Relaxed structures: P-3m1 PtTe2(0001) on P-6m2 ZrTe(10-11)

8 cells of PtTe2(0001) on 6 of ZrTe(10-11), with [1-540] along [1-543]; the film is strained by +1.5% and +0.3% in the plane and −1.2% along its normal. The learned potential PET-MAD placed the film on the substrate, for up to three pairs of terminations. DFT then relaxed up to 6 Å on each side of the interface, with the rest of the substrate held and the rest of the film rigid, and the same atoms of each slab alone.

The interface (24 Pt, 78 Te and 30 Zr atoms), relaxed in r2SCAN+rVV10:
132
Lattice="-9.4635 5.0745 0 -3.7854 -10.149 0 0 0 40.32" pbc="T T F"
Te -9.466 -6.232 7.061
Te -5.681 -6.232 7.061
Te -11.359 -1.157 7.061
Te -7.573 -1.157 7.061
Te -3.788 -1.157 7.061
Te -9.466 3.917 7.061
Zr -3.785 -8.299 7.811
Zr -9.464 -3.225 7.811
Zr -5.678 -3.225 7.811
Zr -1.893 -3.225 7.811
Zr -7.571 1.85 7.811
Zr -3.785 1.85 7.811
Te -11.355 -4.195 9.734
Te -7.57 -4.195 9.734
Te -3.785 -4.195 9.734
Te -9.463 0.879 9.734
Te -5.677 0.879 9.734
Te -1.892 0.879 9.734
Zr -9.463 -6.392 10.047
Zr -5.677 -6.392 10.047
Zr -11.355 -1.317 10.047
Zr -7.57 -1.317 10.047
Zr -3.784 -1.317 10.047
Zr -9.463 3.757 10.047
Te -7.571 -7.126 12.209
Te -3.785 -7.126 12.209
Te -9.463 -2.051 12.209
Te -5.678 -2.051 12.209
Te -1.893 -2.051 12.209
Te -7.571 3.023 12.209
Zr -11.356 -4.236 12.626
Zr -7.571 -4.236 12.626
Zr -3.785 -4.236 12.626
Zr -9.463 0.839 12.626
Zr -5.678 0.839 12.626
Zr -1.893 0.839 12.626
Te -3.776 -10.055 14.646
Te -9.461 -4.961 14.693
Te -5.684 -4.958 14.727
Te -3.784 0.091 14.704
Te -1.895 -4.966 14.764
Te -7.567 0.102 14.765
Zr -7.566 -7.155 15.111
Zr -3.812 -7.161 15.104
Zr -9.488 -2.089 15.137
Zr -7.538 2.99 15.136
Zr -5.691 -2.096 15.155
Zr -1.867 -2.095 15.157
Te -5.685 -7.843 17.179
Te -11.43 -2.761 17.197
Te -7.623 -2.81 17.24
Te -3.761 -2.835 17.228
Te -9.384 2.248 17.221
Te -5.616 2.297 17.2
Zr -0.094 0.031 17.478
Zr -9.616 -4.995 17.587
Zr -3.778 0.033 17.618
Zr -5.75 -5.015 17.69
Zr -7.47 0.037 17.805
Zr -11.33 0.058 17.813
Te -5.478 -1.497 19.77
Te -9.504 -1.157 19.822
Te -4.034 -5.884 19.856
Te -7.958 -5.438 19.871
Te -12.041 -4.778 19.971
Te -1.522 -2.466 20.112
Te -2.883 1.097 20.173
Te -6.978 1.876 20.19
Pt -5.846 -4.409 21.213
Pt -9.824 -3.73 21.153
Pt -1.861 -4.883 21.342
Pt -4.409 -8.165 21.379
Pt -7.324 -0.424 21.429
Pt -8.489 -7.547 21.508
Pt -3.347 -1.116 21.533
Pt -8.773 3.272 21.555
Te -7.652 -2.893 22.484
Te -3.792 -3.513 22.63
Te -11.648 -2.238 22.601
Te -6.284 -6.696 22.845
Te -10.276 -5.952 22.793
Te -1.075 -0.269 22.842
Te -9.197 0.933 22.832
Te -5.163 0.324 22.866
Te -4.158 -5.806 25.281
Te -8.18 -5.172 25.281
Te -12.202 -4.537 25.281
Te -1.556 -2.634 25.281
Te -5.578 -2 25.281
Te -9.6 -1.366 25.281
Te -2.975 1.171 25.281
Te -6.997 1.806 25.281
Pt -4.557 -8.13 26.626
Pt -8.579 -7.496 26.626
Pt -1.955 -4.959 26.626
Pt -5.977 -4.324 26.626
Pt -9.998 -3.69 26.626
Pt -3.374 -1.153 26.626
Pt -7.396 -0.518 26.626
Pt -8.816 3.287 26.626
Te -6.378 -6.647 27.971
Te -10.399 -6.013 27.971
Te -3.775 -3.476 27.971
Te -7.797 -2.841 27.971
Te -11.819 -2.207 27.971
Te -1.173 -0.304 27.971
Te -5.195 0.33 27.971
Te -9.217 0.965 27.971
Te -4.185 -5.781 30.592
Te -8.207 -5.147 30.592
Te -12.229 -4.512 30.592
Te -1.583 -2.609 30.592
Te -5.605 -1.975 30.592
Te -9.627 -1.341 30.592
Te -3.002 1.197 30.592
Te -7.024 1.831 30.592
Pt -4.587 -8.104 31.934
Pt -8.609 -7.469 31.934
Pt -1.985 -4.932 31.934
Pt -6.007 -4.298 31.934
Pt -10.028 -3.663 31.934
Pt -3.404 -1.126 31.934
Pt -7.426 -0.492 31.934
Pt -8.846 3.314 31.934
Te -6.409 -6.618 33.297
Te -10.431 -5.984 33.297
Te -3.807 -3.447 33.297
Te -7.829 -2.812 33.297
Te -11.851 -2.178 33.297
Te -1.204 -0.275 33.297
Te -5.226 0.359 33.297
Te -9.248 0.994 33.297

The strained slab of P-3m1 PtTe2(0001) alone (24 Pt and 48 Te atoms), relaxed in r2SCAN+rVV10:
72
Lattice="-9.4635 5.0745 0 -3.7854 -10.149 0 0 0 26.88" pbc="T T F"
Te -4.085 -5.783 6.801
Te -8.106 -5.149 6.802
Te -12.129 -4.515 6.801
Te -1.482 -2.612 6.801
Te -5.504 -1.978 6.8
Te -9.526 -1.343 6.803
Te -2.901 1.193 6.802
Te -6.923 1.828 6.801
Pt -4.486 -8.106 8.171
Pt -8.508 -7.473 8.171
Pt -1.885 -4.935 8.171
Pt -5.906 -4.301 8.171
Pt -9.929 -3.667 8.171
Pt -3.305 -1.13 8.17
Pt -7.324 -0.496 8.171
Pt -8.745 3.311 8.171
Te -6.312 -6.625 9.493
Te -10.334 -5.992 9.493
Te -3.709 -3.454 9.494
Te -7.732 -2.82 9.493
Te -11.753 -2.185 9.493
Te -1.108 -0.282 9.492
Te -5.129 0.352 9.494
Te -9.15 0.986 9.492
Te -4.118 -5.76 12.098
Te -8.14 -5.126 12.098
Te -12.162 -4.492 12.098
Te -1.516 -2.589 12.098
Te -5.538 -1.954 12.098
Te -9.56 -1.32 12.098
Te -2.935 1.217 12.098
Te -6.957 1.851 12.098
Pt -4.517 -8.085 13.443
Pt -8.539 -7.45 13.443
Pt -1.914 -4.913 13.443
Pt -5.936 -4.279 13.443
Pt -9.958 -3.644 13.443
Pt -3.334 -1.107 13.443
Pt -7.356 -0.473 13.443
Pt -8.775 3.333 13.443
Te -6.337 -6.602 14.789
Te -10.359 -5.967 14.789
Te -3.735 -3.43 14.789
Te -7.757 -2.796 14.789
Te -11.779 -2.161 14.789
Te -1.132 -0.258 14.789
Te -5.154 0.376 14.789
Te -9.176 1.01 14.789
Te -4.145 -5.735 17.41
Te -8.167 -5.101 17.41
Te -12.189 -4.467 17.41
Te -1.543 -2.564 17.41
Te -5.565 -1.929 17.41
Te -9.587 -1.295 17.41
Te -2.962 1.242 17.41
Te -6.984 1.877 17.41
Pt -4.547 -8.058 18.752
Pt -8.569 -7.423 18.752
Pt -1.944 -4.886 18.752
Pt -5.966 -4.252 18.752
Pt -9.988 -3.618 18.752
Pt -3.364 -1.08 18.752
Pt -7.386 -0.446 18.752
Pt -8.805 3.36 18.752
Te -6.369 -6.573 20.115
Te -10.391 -5.938 20.115
Te -3.767 -3.401 20.115
Te -7.789 -2.767 20.115
Te -11.81 -2.132 20.115
Te -1.164 -0.229 20.115
Te -5.186 0.405 20.115
Te -9.208 1.039 20.115
